Relaxed structures: Fm-3m Mg2Si(110) on R-3m RbNdO2(0001)

4 cells of Mg2Si(110) on 10 of RbNdO2(0001), with [001] along [1-100]; the film is strained by +1.6% and −0.4% in the plane and −0.2% along its normal. The learned potential PET-MAD placed the film on the substrate, for up to three pairs of terminations. DFT then relaxed up to 6 Å on each side of the interface, with the rest of the substrate held and the rest of the film rigid, and the same atoms of each slab alone.

The interface (80 Mg, 30 Nd, 60 O, 30 Rb and 40 Si atoms), relaxed in r2SCAN+rVV10:
240
Lattice="-5.4508 -3.147 0 9.0847 -15.7352 0 0 0 56" pbc="T T F"
Rb 5.246 -15.853 6.535
Rb 3.429 -12.706 6.535
Rb 1.612 -9.559 6.535
Rb -0.205 -6.412 6.535
Rb -2.022 -3.265 6.535
O 7.151 -16.849 8.329
O 5.334 -13.702 8.329
O 3.517 -10.555 8.329
O 1.7 -7.408 8.329
O -0.117 -4.261 8.329
O 3.683 -16.753 8.523
O 1.867 -13.606 8.523
O 0.05 -10.459 8.523
O -1.767 -7.312 8.523
O -3.584 -4.165 8.523
Nd 7.26 -14.687 9.476
Nd 5.443 -11.54 9.476
Nd 3.626 -8.392 9.476
Nd 1.809 -5.245 9.476
Nd -0.008 -2.098 9.476
Nd 5.432 -17.84 9.737
Nd 3.615 -14.693 9.737
Nd 1.798 -11.546 9.737
Nd -0.019 -8.399 9.737
Nd -1.836 -5.252 9.737
O 7.198 -12.627 10.82
O 5.381 -9.48 10.82
O 3.564 -6.333 10.82
O 1.747 -3.186 10.82
O -0.07 -0.039 10.82
O 5.488 -15.71 10.914
O 3.671 -12.563 10.914
O 1.854 -9.416 10.914
O 0.038 -6.269 10.914
O -1.779 -3.122 10.914
Rb 3.634 -16.784 12.886
Rb 1.817 -13.637 12.886
Rb 5.451 -13.637 12.886
Rb 0 -10.49 12.886
Rb 3.634 -10.49 12.886
Rb -1.817 -7.343 12.886
Rb 1.817 -7.343 12.886
Rb -3.634 -4.196 12.886
Rb 0 -4.196 12.886
Rb -1.817 -1.049 12.886
O 3.634 -14.686 14.951
O 7.268 -14.686 14.951
O 1.817 -11.539 14.951
O 5.451 -11.539 14.951
O 0 -8.392 14.951
O 3.634 -8.392 14.951
O -1.817 -5.245 14.951
O 1.817 -5.245 14.951
O -3.634 -2.098 14.951
O 0 -2.098 14.951
Nd 5.451 -15.735 16.145
Nd 3.634 -12.588 16.145
Nd 7.268 -12.588 16.145
Nd 1.817 -9.441 16.145
Nd 5.451 -9.441 16.145
Nd 0 -6.294 16.145
Nd 3.634 -6.294 16.145
Nd -1.817 -3.147 16.145
Nd 1.817 -3.147 16.145
Nd 0 0 16.145
O 3.634 -16.784 17.339
O 1.817 -13.637 17.339
O 5.451 -13.637 17.339
O 0 -10.49 17.339
O 3.634 -10.49 17.339
O -1.817 -7.343 17.339
O 1.817 -7.343 17.339
O -3.634 -4.196 17.339
O 0 -4.196 17.339
O -1.817 -1.049 17.339
Rb 3.634 -14.686 19.405
Rb 7.268 -14.686 19.405
Rb 1.817 -11.539 19.405
Rb 5.451 -11.539 19.405
Rb 0 -8.392 19.405
Rb 3.634 -8.392 19.405
Rb -1.817 -5.245 19.405
Rb 1.817 -5.245 19.405
Rb -3.634 -2.098 19.405
Rb 0 -2.098 19.405
O 5.415 -15.757 21.41
O 3.597 -12.608 21.41
O 1.779 -9.46 21.412
O -0.037 -6.314 21.413
O -1.853 -3.169 21.412
O 1.875 -15.701 21.494
O 0.057 -12.551 21.496
O -1.76 -9.403 21.498
O -3.574 -6.26 21.499
O -5.39 -3.116 21.497
Nd 5.463 -13.63 22.558
Nd 3.646 -10.482 22.559
Nd 1.83 -7.334 22.559
Nd 0.014 -4.188 22.559
Nd -1.803 -1.042 22.558
Nd 3.627 -16.788 22.77
Nd 1.809 -13.641 22.769
Nd -0.007 -10.493 22.772
Nd -1.823 -7.346 22.774
Nd -3.64 -4.2 22.773
O 7.208 -14.721 23.734
O 5.391 -11.574 23.733
O 3.573 -8.426 23.739
O 1.756 -5.28 23.745
O -0.061 -2.132 23.742
O 3.733 -14.63 23.885
O 1.915 -11.479 23.887
O 0.101 -8.33 23.891
O -1.713 -5.185 23.892
O -3.531 -2.041 23.889
Rb 5.614 -15.651 25.669
Rb 3.787 -12.497 25.668
Rb 1.971 -9.334 25.673
Rb 0.162 -6.194 25.677
Rb -1.649 -3.059 25.676
Si -0.766 -4.365 29.35
Si 6.048 -16.168 29.369
Si 3.775 -12.23 29.378
Si 1.503 -8.295 29.358
Mg 3.654 -14.923 29.514
Mg 6.17 -13.471 29.506
Mg 1.384 -10.991 29.516
Mg 3.9 -9.538 29.508
Mg -0.887 -7.056 29.52
Mg 1.629 -5.604 29.511
Mg -3.159 -3.121 29.518
Mg -0.643 -1.67 29.51
Mg 4.705 -16.94 31.63
Si 2.185 -15.772 31.599
Mg 7.388 -15.391 31.628
Mg 2.433 -13.006 31.633
Si -0.087 -11.838 31.6
Mg 5.117 -11.457 31.631
Mg 0.164 -9.072 31.627
Si -2.357 -7.904 31.599
Mg 2.844 -7.524 31.625
Mg -2.107 -5.137 31.624
Si -4.628 -3.972 31.599
Mg 0.572 -3.591 31.622
Si 6.047 -16.165 33.883
Mg 3.562 -14.978 33.866
Mg 6.262 -13.419 33.866
Si 3.776 -12.231 33.884
Mg 1.29 -11.043 33.866
Mg 3.99 -9.484 33.866
Si 1.505 -8.297 33.881
Mg -0.981 -7.109 33.865
Mg 1.719 -5.55 33.865
Si -0.766 -4.364 33.88
Mg -3.251 -3.177 33.865
Mg -0.551 -1.618 33.865
Mg 4.681 -16.954 36.097
Si 2.187 -15.771 36.096
Mg 7.414 -15.376 36.095
Mg 2.41 -13.02 36.097
Si -0.084 -11.837 36.096
Mg 5.143 -11.442 36.095
Mg 0.138 -9.086 36.097
Si -2.355 -7.903 36.096
Mg 2.871 -7.508 36.095
Mg -2.133 -5.153 36.097
Si -4.626 -3.97 36.096
Mg 0.6 -3.575 36.095
Si 6.048 -16.164 38.327
Mg 3.553 -14.983 38.327
Mg 6.271 -13.414 38.328
Si 3.777 -12.231 38.327
Mg 1.282 -11.049 38.327
Mg 3.999 -9.48 38.328
Si 1.506 -8.297 38.327
Mg -0.99 -7.115 38.327
Mg 1.728 -5.546 38.328
Si -0.765 -4.363 38.327
Mg -3.261 -3.181 38.327
Mg -0.543 -1.612 38.328
Mg 4.681 -16.954 40.559
Si 2.187 -15.771 40.558
Mg 7.414 -15.376 40.558
Mg 2.41 -13.02 40.559
Si -0.084 -11.837 40.558
Mg 5.143 -11.442 40.558
Mg 0.138 -9.086 40.559
Si -2.355 -7.903 40.558
Mg 2.871 -7.508 40.558
Mg -2.133 -5.153 40.559
Si -4.626 -3.97 40.558
Mg 0.6 -3.575 40.558
Si 6.048 -16.164 42.789
Mg 3.553 -14.983 42.789
Mg 6.271 -13.414 42.79
Si 3.777 -12.231 42.789
Mg 1.282 -11.049 42.789
Mg 3.999 -9.48 42.79
Si 1.506 -8.297 42.789
Mg -0.99 -7.115 42.789
Mg 1.728 -5.546 42.79
Si -0.765 -4.363 42.789
Mg -3.261 -3.181 42.789
Mg -0.543 -1.612 42.79
Mg 4.681 -16.954 45.021
Si 2.187 -15.771 45.02
Mg 7.414 -15.376 45.02
Mg 2.41 -13.02 45.021
Si -0.084 -11.837 45.02
Mg 5.143 -11.442 45.02
Mg 0.138 -9.086 45.021
Si -2.355 -7.903 45.02
Mg 2.871 -7.508 45.02
Mg -2.133 -5.153 45.021
Si -4.626 -3.97 45.02
Mg 0.6 -3.575 45.02
Si 6.05 -16.165 47.285
Mg 3.532 -14.998 47.269
Mg 6.294 -13.403 47.268
Si 3.779 -12.231 47.285
Mg 1.261 -11.064 47.269
Mg 4.023 -9.469 47.268
Si 1.507 -8.297 47.285
Mg -1.011 -7.13 47.269
Mg 1.752 -5.535 47.268
Si -0.764 -4.364 47.285
Mg -3.282 -3.196 47.269
Mg -0.519 -1.602 47.268
Mg 4.573 -17.021 49.376
Mg 7.523 -15.318 49.375
Mg 2.302 -13.087 49.376
Mg 5.251 -11.384 49.375
Mg 0.031 -9.153 49.376
Mg 2.98 -7.451 49.375
Mg -2.24 -5.22 49.376
Mg 0.709 -3.517 49.375
Si 2.186 -15.777 49.501
Si -0.085 -11.844 49.501
Si -2.356 -7.91 49.501
Si -4.627 -3.976 49.501

The strained slab of Fm-3m Mg2Si(110) alone (80 Mg and 40 Si atoms), relaxed in r2SCAN+rVV10:
120
Lattice="-5.4508 -3.147 0 9.0847 -15.7352 0 0 0 33.6" pbc="T T F"
Si 6.051 -16.167 6.753
Si 3.778 -12.233 6.753
Si 1.508 -8.298 6.753
Si -0.763 -4.364 6.753
Mg 3.664 -14.92 6.881
Mg 6.164 -13.476 6.881
Mg 1.393 -10.986 6.882
Mg 3.894 -9.543 6.88
Mg -0.878 -7.052 6.882
Mg 1.623 -5.609 6.882
Mg -3.149 -3.119 6.882
Mg -0.648 -1.675 6.882
Mg 4.708 -16.939 8.989
Si 2.189 -15.769 8.968
Mg 7.393 -15.388 8.989
Mg 2.436 -13.006 8.989
Si -0.083 -11.835 8.968
Mg 5.12 -11.455 8.989
Mg 0.164 -9.071 8.989
Si -2.353 -7.902 8.968
Mg 2.85 -7.522 8.989
Mg -2.106 -5.137 8.989
Si -4.624 -3.968 8.968
Mg 0.579 -3.587 8.989
Mg 3.564 -14.974 11.223
Mg 6.262 -13.416 11.221
Mg 1.293 -11.04 11.223
Mg 3.991 -9.482 11.222
Mg -0.978 -7.106 11.223
Mg 1.72 -5.548 11.221
Mg -3.249 -3.173 11.223
Mg -0.551 -1.615 11.221
Si 6.049 -16.161 11.251
Si 3.777 -12.227 11.251
Si 1.506 -8.294 11.251
Si -0.765 -4.36 11.251
Mg 4.68 -16.949 13.443
Si 2.186 -15.766 13.442
Mg 7.413 -15.371 13.442
Mg 2.409 -13.016 13.443
Si -0.085 -11.833 13.442
Mg 5.142 -11.438 13.442
Mg 0.137 -9.082 13.443
Si -2.356 -7.899 13.442
Mg 2.87 -7.504 13.442
Mg -2.134 -5.148 13.443
Si -4.627 -3.965 13.442
Mg 0.599 -3.57 13.442
Si 6.047 -16.16 15.673
Mg 3.552 -14.978 15.673
Mg 6.27 -13.409 15.674
Si 3.776 -12.226 15.673
Mg 1.281 -11.044 15.673
Mg 3.998 -9.475 15.674
Si 1.505 -8.292 15.673
Mg -0.991 -7.11 15.673
Mg 1.727 -5.541 15.674
Si -0.766 -4.358 15.673
Mg -3.262 -3.177 15.673
Mg -0.544 -1.608 15.674
Mg 4.68 -16.949 17.905
Si 2.186 -15.766 17.904
Mg 7.413 -15.371 17.904
Mg 2.409 -13.016 17.905
Si -0.085 -11.833 17.904
Mg 5.142 -11.438 17.904
Mg 0.137 -9.082 17.905
Si -2.356 -7.899 17.904
Mg 2.87 -7.504 17.904
Mg -2.134 -5.148 17.905
Si -4.627 -3.965 17.904
Mg 0.599 -3.57 17.904
Si 6.047 -16.16 20.136
Mg 3.552 -14.978 20.135
Mg 6.27 -13.409 20.136
Si 3.776 -12.226 20.136
Mg 1.281 -11.044 20.135
Mg 3.998 -9.475 20.136
Si 1.505 -8.292 20.136
Mg -0.991 -7.11 20.135
Mg 1.727 -5.541 20.136
Si -0.766 -4.358 20.136
Mg -3.262 -3.177 20.135
Mg -0.544 -1.608 20.136
Mg 4.68 -16.949 22.368
Si 2.186 -15.766 22.367
Mg 7.413 -15.371 22.366
Mg 2.409 -13.016 22.368
Si -0.085 -11.833 22.367
Mg 5.142 -11.438 22.366
Mg 0.137 -9.082 22.368
Si -2.356 -7.899 22.367
Mg 2.87 -7.504 22.366
Mg -2.134 -5.148 22.368
Si -4.627 -3.965 22.367
Mg 0.599 -3.57 22.366
Si 6.049 -16.16 24.631
Mg 3.531 -14.993 24.615
Mg 6.293 -13.398 24.615
Si 3.778 -12.226 24.631
Mg 1.26 -11.059 24.615
Mg 4.022 -9.464 24.615
Si 1.506 -8.293 24.631
Mg -1.012 -7.125 24.615
Mg 1.751 -5.531 24.615
Si -0.765 -4.359 24.631
Mg -3.283 -3.192 24.615
Mg -0.52 -1.597 24.615
Mg 4.572 -17.016 26.722
Mg 7.522 -15.313 26.722
Mg 2.301 -13.082 26.722
Mg 5.25 -11.38 26.722
Mg 0.03 -9.149 26.722
Mg 2.979 -7.446 26.722
Mg -2.241 -5.215 26.722
Mg 0.708 -3.512 26.722
Si 2.185 -15.773 26.847
Si -0.086 -11.839 26.847
Si -2.357 -7.905 26.847
Si -4.628 -3.971 26.847
